Relaxed structures: Mn7PdN2

In Mn7PdN2, every Pd atom was replaced by Ni or Cu. Each began in the structure of Mn7PdN2, and the atoms and the lattice relaxed within its symmetry.

Mn7NiN2 (P4/mmm), held on the lattice of Mn7PdN2, spin-polarized, relaxed in PBEsol (GPAW) (doubtful):
{"group": "P4/mmm", "cell": {"a": 3.711, "c": 7.712}, "sites": [["Mn", "1a", 0, 0, 0], ["Mn", "1b", 0, 0, 0.5], ["Mn", "1c", 0.5, 0.5, 0], ["Mn", "4i", 0, 0.5, 0.2303], ["N", "2g", 0, 0, 0.2505], ["Ni", "1d", 0.5, 0.5, 0.5]]}
